Relaxed structures from a DFT study of an adlayer of CH3O on Co/Si-terminated CoSi(100)

They can include metastable forms and reference structures, such as a clean host or a free molecule. Learned potentials proposed many of the starting structures, and made any amorphous part.

A slab (C13Co48H39O13Si48), relaxed in rev-vdW-DF2 with the first 48 atoms held:
161
Lattice="12.4992 0 0 -3.1248 9.3744 0 0 0 25" pbc="T T F"
Co 0 2.219 6
Co 6.25 2.219 6
Co 3.125 5.344 6
Co 9.374 5.344 6
Co 0 8.469 6
Co 6.25 8.469 6
Si 0.983 0 6.055
Si 7.232 0 6.055
Si 4.107 3.125 6.055
Si 10.357 3.125 6.055
Si 0.983 6.25 6.055
Si 7.232 6.25 6.055
Si 4.687 0.58 6.874
Si 10.937 0.58 6.874
Co 2.468 1.562 6.929
Co 8.718 1.562 6.929
Si 1.562 3.704 6.874
Si 7.812 3.704 6.874
Co -0.657 4.687 6.929
Co 5.593 4.687 6.929
Si -1.562 6.829 6.874
Si 4.687 6.829 6.874
Co 2.468 7.812 6.929
Co 8.718 7.812 6.929
Co 4.687 2.468 8.21
Co 10.937 2.468 8.21
Co 1.562 5.593 8.21
Co 7.812 5.593 8.21
Co -1.562 8.718 8.21
Co 4.687 8.718 8.21
Si 0.58 1.562 8.264
Si 6.829 1.562 8.264
Si 3.704 4.687 8.264
Si 9.954 4.687 8.264
Si 0.58 7.812 8.264
Si 6.829 7.812 8.264
Co 5.344 0 9.139
Co 11.594 0 9.139
Si 3.125 0.983 9.084
Si 9.374 0.983 9.084
Co 2.219 3.125 9.139
Co 8.469 3.125 9.139
Si 0 4.107 9.084
Si 6.25 4.107 9.084
Co -0.906 6.25 9.139
Co 5.344 6.25 9.139
Si 3.125 7.232 9.084
Si 9.374 7.232 9.084
Co -0.003 2.221 10.42
Co 6.253 2.207 10.418
Co 3.137 5.334 10.405
Co 9.389 5.35 10.406
Co -0.012 8.482 10.408
Co 6.275 8.461 10.411
Si 0.975 0.015 10.516
Si 4.107 3.102 10.506
Si 10.355 3.125 10.48
Si 0.978 6.226 10.475
Si 7.243 6.225 10.487
Si 4.121 9.366 10.508
Si 4.681 0.551 11.317
Co 8.768 1.535 11.309
Co 2.498 1.555 11.338
Co 5.613 4.633 11.28
Co -0.641 4.65 11.299
Si -1.555 6.81 11.296
Si 4.725 6.798 11.27
Co 2.502 7.754 11.304
Co 8.753 7.785 11.338
Si 10.899 0.527 11.39
Si 7.786 3.634 11.37
Si 1.534 3.677 11.359
Co 4.718 2.389 12.64
Co 10.921 2.441 12.553
Co 7.858 5.52 12.574
Co 1.607 5.584 12.58
Si 0.586 7.859 12.625
Co -1.64 8.686 12.645
Co 4.719 8.664 12.606
Si 6.93 1.526 12.698
Si 0.591 1.629 12.701
Si 3.755 4.626 12.71
Si 6.899 7.731 12.735
Si 10.036 4.718 12.772
Co 5.334 6.168 13.348
Co -0.838 6.264 13.345
Si 3.218 7.039 13.432
Co 2.165 9.349 13.411
Co 8.636 3.042 13.523
Co 2.289 3.081 13.458
Co 8.448 9.266 13.471
Si 9.422 7.055 13.684
Si 3.475 1.184 14.23
Si 6.719 4.565 14.288
O 5.714 3.166 14.467
Si 0.669 4.745 14.477
O -0.87 9.311 14.468
O 5.249 9.289 14.66
O 2.699 7.97 14.798
Si 9.239 1.361 14.87
O -0.425 3.532 14.951
H -2.732 9.033 15.218
O 10.819 0.757 15.271
H 5.724 1.274 15.313
H 0.947 1.356 15.287
O 8.014 4.215 15.331
O 0.022 6.128 15.303
H 6.552 7.812 15.331
C 1.254 0.305 15.409
O 2.003 4.216 15.429
O 5.818 5.597 15.351
O 9.484 6.74 15.359
C 6.035 2.301 15.562
H 10.55 4.811 15.601
H 4.821 7.516 15.561
C 5.596 8.271 15.604
H 7.104 2.289 15.717
H 10.286 3.107 15.846
H 4.177 4.405 15.835
O 3.483 1.693 15.871
C 11.055 3.874 15.869
C 2.37 7.73 16.152
C 4.85 5.139 16.293
H 2.337 6.65 16.347
H 1.614 0.136 16.434
H 1.394 8.169 16.354
O 8.808 1.745 16.48
H 5.511 2.642 16.46
H -0.656 7.616 16.529
H 4.263 6 16.64
C -0.384 6.555 16.597
C 9.006 7.167 16.606
H 7.918 7.331 16.602
H 5.662 8.671 16.62
C 11.196 0.792 16.667
H 12.271 0.681 16.771
H 1.276 2.8 16.801
C 1.8 3.766 16.772
C 7.957 4.315 16.754
H 3.123 8.204 16.806
H -1.05 3.931 16.903
H 9.505 8.083 16.947
H 7.52 5.284 17.014
H -1.248 6.002 16.974
C 3.728 1.08 17.107
H 10.917 1.748 17.113
H 3.288 0.072 17.197
H 7.338 3.534 17.207
H 8.971 4.238 17.166
H 5.355 4.701 17.171
H 7.579 9.358 17.225
H 7.253 0.654 17.349
H 4.809 0.976 17.315
H 2.78 3.657 17.254
H 1.209 4.506 17.335
H 0.441 6.442 17.317
H 9.232 6.395 17.356
C 8.175 1.207 17.606
H 3.291 1.701 17.91
H 8.841 0.526 18.17
H 7.895 2.026 18.293

A slab (C15Co48H45O15Si48), relaxed in rev-vdW-DF2 with the first 48 atoms held:
171
Lattice="12.4992 0 0 -3.1248 9.3744 0 0 0 25" pbc="T T F"
Co 0 2.219 6
Co 6.25 2.219 6
Co 3.125 5.344 6
Co 9.374 5.344 6
Co 0 8.469 6
Co 6.25 8.469 6
Si 0.983 0 6.055
Si 7.232 0 6.055
Si 4.107 3.125 6.055
Si 10.357 3.125 6.055
Si 0.983 6.25 6.055
Si 7.232 6.25 6.055
Si 4.687 0.58 6.874
Si 10.937 0.58 6.874
Co 2.468 1.562 6.929
Co 8.718 1.562 6.929
Si 1.562 3.704 6.874
Si 7.812 3.704 6.874
Co -0.657 4.687 6.929
Co 5.593 4.687 6.929
Si -1.562 6.829 6.874
Si 4.687 6.829 6.874
Co 2.468 7.812 6.929
Co 8.718 7.812 6.929
Co 4.687 2.468 8.21
Co 10.937 2.468 8.21
Co 1.562 5.593 8.21
Co 7.812 5.593 8.21
Co -1.562 8.718 8.21
Co 4.687 8.718 8.21
Si 0.58 1.562 8.264
Si 6.829 1.562 8.264
Si 3.704 4.687 8.264
Si 9.954 4.687 8.264
Si 0.58 7.812 8.264
Si 6.829 7.812 8.264
Co 5.344 0 9.139
Co 11.594 0 9.139
Si 3.125 0.983 9.084
Si 9.374 0.983 9.084
Co 2.219 3.125 9.139
Co 8.469 3.125 9.139
Si 0 4.107 9.084
Si 6.25 4.107 9.084
Co -0.906 6.25 9.139
Co 5.344 6.25 9.139
Si 3.125 7.232 9.084
Si 9.374 7.232 9.084
Co 0.012 2.224 10.405
Co 6.253 2.213 10.412
Co 3.086 5.344 10.402
Co 9.391 5.356 10.424
Co -0.008 8.489 10.403
Co 6.239 8.457 10.392
Si 0.991 0.015 10.511
Si 4.129 3.05 10.514
Si 10.341 3.122 10.502
Si 7.25 6.198 10.531
Si 7.203 0.019 10.551
Si 0.935 6.308 10.574
Si 4.669 6.818 11.231
Si 10.878 0.554 11.331
Co 8.739 1.525 11.32
Co 2.499 1.564 11.334
Si 1.582 3.703 11.293
Co -0.62 4.608 11.319
Co 5.637 4.594 11.282
Si -1.599 6.877 11.254
Co 2.502 7.776 11.344
Co 8.764 7.819 11.286
Si 4.632 0.469 11.448
Si 7.802 3.618 11.356
Co 11.021 2.445 12.56
Si 3.7 4.694 12.578
Co 1.612 5.634 12.628
Si 6.887 7.763 12.595
Co 4.695 8.622 12.633
Si 0.614 1.613 12.685
Co 4.724 2.372 12.704
Co 7.847 5.447 12.681
Co -1.679 8.684 12.689
Si 10.148 4.684 13.042
Co -0.73 6.255 13.132
Si 7.013 1.459 13.162
Co 5.413 6.154 13.192
Co 8.556 9.26 13.347
Co 8.733 2.936 13.436
Co 2.271 3.098 13.459
Co 2.312 9.082 13.469
Si 0.18 4.028 13.571
Si 3.335 6.981 13.786
Si 0.855 7.488 14.116
Si 7.038 3.989 14.247
O 2.311 0.178 14.331
Si 3.807 0.999 14.292
Si -2.362 7.171 14.278
O 5.446 3.385 14.383
O 8.558 6.445 14.357
O 5.651 9.31 14.426
Si 9.714 1.359 14.697
O 9.812 4.114 14.7
O 6.413 0.914 14.764
H 3.746 4.421 14.934
H 5.253 5.363 15.062
O 11.134 0.525 15.229
O -0.111 4.238 15.199
C 4.79 4.354 15.198
H 7.428 7.948 15.183
H 0.543 0.382 15.256
O 2.39 3.213 15.329
H 6.768 6.314 15.32
H 5.412 7.518 15.335
C 7.672 6.91 15.378
C 1.575 0.522 15.52
O 3.163 6.622 15.488
C 5.231 8.568 15.552
H 1.766 1.569 15.745
O 0.475 7.254 15.726
H 4.164 8.711 15.67
O 4.013 1.018 15.943
H 11.142 2.78 15.947
O 7.326 4.194 15.881
O -2.258 7.431 15.911
C 9.838 4.659 16.011
C 6.486 1.4 16.1
H 0.366 2.428 16.064
C -0.379 3.216 16.127
H -1.681 5.115 16.125
H 7.487 1.783 16.236
H 4.892 4.069 16.25
H 9.062 5.386 16.165
O 9.292 1.838 16.265
H 5.777 2.203 16.268
H 1.639 4.904 16.291
H -1.233 9.264 16.343
H 8.11 6.809 16.377
C 2.211 3.984 16.478
H 5.752 8.866 16.467
C 11.396 0.207 16.613
H 9.066 8.846 16.639
H 9.702 3.859 16.735
H 6.282 0.583 16.808
H 4.794 6.315 16.77
C 3.751 6.67 16.761
H 1.906 8.356 16.762
H 3.181 4.261 16.913
C 1.019 7.736 16.928
H -0.374 3.65 17.14
H 7.394 9.152 17.105
H 11.708 1.108 17.155
C 3.808 1.511 17.227
C 6.98 4.478 17.196
C -2.002 7.146 17.248
H 3.746 7.681 17.202
H 4.119 2.56 17.335
H 1.706 3.399 17.268
H 6.359 5.388 17.289
H -1.13 6.488 17.368
H 2.751 1.444 17.535
H 3.183 6.032 17.451
H 0.28 8.351 17.46
H 1.277 6.881 17.577
C 9.21 1.786 17.663
H 6.426 3.642 17.664
H 9.623 6.664 17.729
H 7.897 4.649 17.791
H -1.802 8.084 17.799
H 4.407 0.914 17.938
H 9.021 0.764 18.043
H 8.373 2.415 18.006
H 10.133 2.163 18.137

A slab (C15Co48H45O15Si48), relaxed in rev-vdW-DF2 with the first 48 atoms held:
171
Lattice="12.4992 0 0 -3.1248 9.3744 0 0 0 25" pbc="T T F"
Co 0 2.219 6
Co 6.25 2.219 6
Co 3.125 5.344 6
Co 9.374 5.344 6
Co 0 8.469 6
Co 6.25 8.469 6
Si 0.983 0 6.055
Si 7.232 0 6.055
Si 4.107 3.125 6.055
Si 10.357 3.125 6.055
Si 0.983 6.25 6.055
Si 7.232 6.25 6.055
Si 4.687 0.58 6.874
Si 10.937 0.58 6.874
Co 2.468 1.562 6.929
Co 8.718 1.562 6.929
Si 1.562 3.704 6.874
Si 7.812 3.704 6.874
Co -0.657 4.687 6.929
Co 5.593 4.687 6.929
Si -1.562 6.829 6.874
Si 4.687 6.829 6.874
Co 2.468 7.812 6.929
Co 8.718 7.812 6.929
Co 4.687 2.468 8.21
Co 10.937 2.468 8.21
Co 1.562 5.593 8.21
Co 7.812 5.593 8.21
Co -1.562 8.718 8.21
Co 4.687 8.718 8.21
Si 0.58 1.562 8.264
Si 6.829 1.562 8.264
Si 3.704 4.687 8.264
Si 9.954 4.687 8.264
Si 0.58 7.812 8.264
Si 6.829 7.812 8.264
Co 5.344 0 9.139
Co 11.594 0 9.139
Si 3.125 0.983 9.084
Si 9.374 0.983 9.084
Co 2.219 3.125 9.139
Co 8.469 3.125 9.139
Si 0 4.107 9.084
Si 6.25 4.107 9.084
Co -0.906 6.25 9.139
Co 5.344 6.25 9.139
Si 3.125 7.232 9.084
Si 9.374 7.232 9.084
Co -0.022 2.212 10.383
Co 6.297 2.253 10.408
Co 3.139 5.32 10.378
Co 9.352 5.333 10.388
Co -0.005 8.496 10.408
Co 6.232 8.488 10.387
Si 7.185 0.067 10.512
Si 4.15 3.042 10.534
Si 0.967 6.292 10.464
Si -2.138 9.313 10.528
Si 10.32 3.167 10.553
Si 7.231 6.198 10.609
Si 1.574 3.69 11.226
Si 4.633 6.834 11.186
Si 10.896 0.619 11.318
Co 2.528 1.514 11.302
Co -0.628 4.648 11.272
Co 5.649 4.618 11.322
Co 2.425 7.82 11.309
Co 8.714 7.772 11.346
Co 8.754 1.546 11.362
Si -1.633 6.718 11.364
Si 7.848 3.613 11.453
Si 4.613 0.508 11.565
Co 1.614 5.596 12.485
Co 4.61 8.631 12.514
Si 0.632 1.581 12.558
Co 11.075 2.559 12.632
Si 3.733 4.766 12.621
Co 4.911 2.457 12.679
Si 6.784 8.079 12.676
Co -1.594 8.554 12.698
Co 7.701 5.377 12.801
Co 5.471 6.253 13.121
Si 0.639 7.625 13.122
Co 11.676 0.004 13.336
Si 7.08 1.329 13.266
Co 2.33 3.062 13.26
Co -0.963 5.963 13.419
Si 0.188 4.019 13.46
Si 3.367 7.085 13.745
Co 2.14 9.149 13.668
Co 8.982 2.506 13.79
Si 10.327 4.221 14.279
Si 9.814 7.177 14.257
Si 7.255 3.765 14.434
O 8.307 6.348 14.424
O 2.031 0.129 14.535
O 5.576 3.226 14.485
O 0.009 7.049 14.742
O 6.573 0.627 14.805
O 1.121 3.622 14.878
H 0.732 1.688 15
H 0.014 0.057 15.1
H 3.701 3.898 15.054
H 4.995 5.128 15.087
H 1.452 5.67 15.224
H 6.386 6.594 15.183
Si 3.577 0.226 15.271
C 0.933 0.661 15.282
C 4.755 4.07 15.297
H 7.408 8.027 15.292
C 7.414 6.931 15.391
O 3.663 7.167 15.428
C 0.828 6.427 15.705
Si 9.561 1.664 15.945
O 3.441 1.806 15.92
O 10.589 4.134 15.943
O -2.385 7.384 15.889
O 9.013 0.069 16.018
O 7.407 4.36 15.983
C 6.39 1.028 16.145
H 5.435 1.54 16.245
H 1.467 7.181 16.153
C 1.006 3.576 16.299
H 1.139 0.579 16.351
H 7.184 1.716 16.448
H 4.921 3.852 16.351
H 7.713 6.625 16.394
O 11.167 1.441 16.495
H 3.019 5.517 16.548
H 0.182 5.979 16.468
H 1.257 2.579 16.641
H -0.021 3.813 16.578
C 3.606 6.442 16.628
O 0.175 8.809 16.74
H 6.429 0.121 16.766
H 1.704 4.289 16.759
H 9.297 5.348 16.985
H 4.617 6.162 16.96
H 5.815 7.638 16.974
H 8.858 8.645 16.977
C 10.283 4.891 17.092
C 9.652 7.9 17.111
C 5.892 8.7 17.218
C 3.446 2.069 17.314
O 8.896 2.412 17.319
C 6.924 4.373 17.296
H -1.472 5.682 17.261
H 6.203 5.199 17.442
H 3.164 7.064 17.426
H 3.351 3.152 17.471
H 6.434 3.43 17.585
H -2.001 8.367 17.642
H 2.612 1.571 17.837
C 11.57 1.63 17.837
H 4.382 1.746 17.802
H 9.257 7.096 17.758
H 6.813 8.839 17.81
H 0.163 1.508 17.907
H 5.027 8.948 17.858
H 10.26 4.215 17.958
H 7.762 4.535 17.989
C 0.77 8.546 17.98
H 1.822 8.872 18.042
H 11.321 2.632 18.22
H 0.74 7.461 18.191
H 11.127 0.887 18.524
C 8.543 2.038 18.625
H 7.504 1.653 18.671
H 0.213 9.056 18.788
H 9.199 1.271 19.064
H 8.592 2.93 19.277

A slab (C15Co48H45O15Si48, net moment 5.2 μB), relaxed in rev-vdW-DF2 with the first 48 atoms held:
171
Lattice="12.4992 0 0 -3.1248 9.3744 0 0 0 25" pbc="T T F"
Co 0 2.219 6
Co 6.25 2.219 6
Co 3.125 5.344 6
Co 9.374 5.344 6
Co 0 8.469 6
Co 6.25 8.469 6
Si 0.983 0 6.055
Si 7.232 0 6.055
Si 4.107 3.125 6.055
Si 10.357 3.125 6.055
Si 0.983 6.25 6.055
Si 7.232 6.25 6.055
Si 4.687 0.58 6.874
Si 10.937 0.58 6.874
Co 2.468 1.562 6.929
Co 8.718 1.562 6.929
Si 1.562 3.704 6.874
Si 7.812 3.704 6.874
Co -0.657 4.687 6.929
Co 5.593 4.687 6.929
Si -1.562 6.829 6.874
Si 4.687 6.829 6.874
Co 2.468 7.812 6.929
Co 8.718 7.812 6.929
Co 4.687 2.468 8.21
Co 10.937 2.468 8.21
Co 1.562 5.593 8.21
Co 7.812 5.593 8.21
Co -1.562 8.718 8.21
Co 4.687 8.718 8.21
Si 0.58 1.562 8.264
Si 6.829 1.562 8.264
Si 3.704 4.687 8.264
Si 9.954 4.687 8.264
Si 0.58 7.812 8.264
Si 6.829 7.812 8.264
Co 5.344 0 9.139
Co 11.594 0 9.139
Si 3.125 0.983 9.084
Si 9.374 0.983 9.084
Co 2.219 3.125 9.139
Co 8.469 3.125 9.139
Si 0 4.107 9.084
Si 6.25 4.107 9.084
Co -0.906 6.25 9.139
Co 5.344 6.25 9.139
Si 3.125 7.232 9.084
Si 9.374 7.232 9.084
Co 0.006 2.23 10.406
Co 6.254 2.222 10.41
Co 3.088 5.347 10.402
Co 9.395 5.35 10.425
Co -0.011 8.484 10.403
Co 6.237 8.459 10.386
Si 0.988 0.012 10.511
Si 7.199 0.023 10.548
Si 4.13 3.049 10.52
Si 10.337 3.117 10.525
Si 7.254 6.196 10.514
Si 0.932 6.307 10.582
Si 4.668 6.822 11.229
Si 10.879 0.55 11.323
Co 8.735 1.526 11.318
Co 2.497 1.557 11.32
Si 1.59 3.701 11.293
Co -0.622 4.604 11.341
Co 5.64 4.606 11.286
Si -1.609 6.884 11.255
Co 2.502 7.778 11.345
Co 8.76 7.815 11.267
Si 7.801 3.628 11.355
Si 4.623 0.47 11.455
Co 11.029 2.404 12.599
Si 3.711 4.7 12.582
Co 1.625 5.627 12.631
Si 6.89 7.743 12.57
Co 4.715 8.629 12.616
Si 0.636 1.635 12.681
Co 4.729 2.371 12.717
Co 7.865 5.478 12.668
Co -1.657 8.706 12.71
Si 10.159 4.703 13.026
Co -0.705 6.28 13.125
Si 7.029 1.475 13.157
Co 5.428 6.146 13.203
Co 8.73 2.971 13.409
Co 8.6 9.267 13.357
Co 2.292 3.111 13.476
Co 2.334 9.098 13.47
Si 0.194 4.044 13.58
Si 3.346 6.996 13.776
Si 0.883 7.5 14.11
Si 7.05 4.019 14.242
Si -2.306 7.178 14.311
O 2.315 0.313 14.369
Si 3.868 1.002 14.352
O 5.464 3.404 14.397
O 8.602 6.479 14.359
O 5.717 9.352 14.376
Si 9.819 1.39 14.653
O 9.841 4.123 14.686
O 6.453 0.933 14.762
H 3.77 4.454 14.951
H 5.287 5.378 15.082
O -0.069 4.261 15.211
C 4.813 4.373 15.214
H 7.473 7.97 15.204
O 11.194 0.512 15.269
O 2.444 3.195 15.348
H 6.81 6.335 15.318
H 5.468 7.55 15.265
H 0.597 0.397 15.381
C 7.715 6.93 15.385
O 3.198 6.64 15.483
C 5.295 8.6 15.497
C 1.635 0.535 15.614
H 4.228 8.743 15.62
O 0.493 7.292 15.723
H 1.825 1.56 15.918
O 7.356 4.223 15.876
O -2.228 7.435 15.943
O 4.085 1 15.998
H 11.176 2.811 15.966
C 9.869 4.675 15.994
C 6.554 1.427 16.092
H 0.396 2.439 16.053
C -0.339 3.234 16.136
H -1.649 5.129 16.105
H 9.092 5.4 16.148
H 7.55 1.834 16.19
O 9.343 1.872 16.21
H 5.832 2.214 16.277
H 4.915 4.087 16.265
H 1.678 4.857 16.343
H 8.148 6.816 16.384
H 5.82 8.885 16.413
H -1.126 9.214 16.364
C 2.263 3.941 16.514
C 11.422 0.209 16.661
H 9.736 3.879 16.722
H 4.877 6.394 16.717
C 3.819 6.701 16.739
H 9.083 8.839 16.716
H 6.394 0.608 16.81
H 1.955 8.345 16.766
C 1.077 7.713 16.93
H 3.229 4.228 16.954
H 7.407 9.172 17.144
H 11.737 1.113 17.196
H -0.316 3.663 17.151
C 7.011 4.505 17.192
H 3.784 7.708 17.188
C 3.912 1.481 17.292
H 1.768 3.336 17.297
H 6.383 5.409 17.287
C -1.955 7.131 17.272
H 4.191 2.539 17.392
H 3.3 6.029 17.436
H -1.083 6.471 17.373
H 1.358 6.829 17.526
H 0.353 8.298 17.515
H 2.869 1.376 17.637
C 9.246 1.83 17.608
H 6.468 3.664 17.663
H 7.929 4.684 17.782
H 9.674 6.643 17.755
H -1.748 8.061 17.834
H 8.419 2.478 17.937
H 9.028 0.816 17.991
H 4.555 0.901 17.978
H 10.169 2.19 18.094
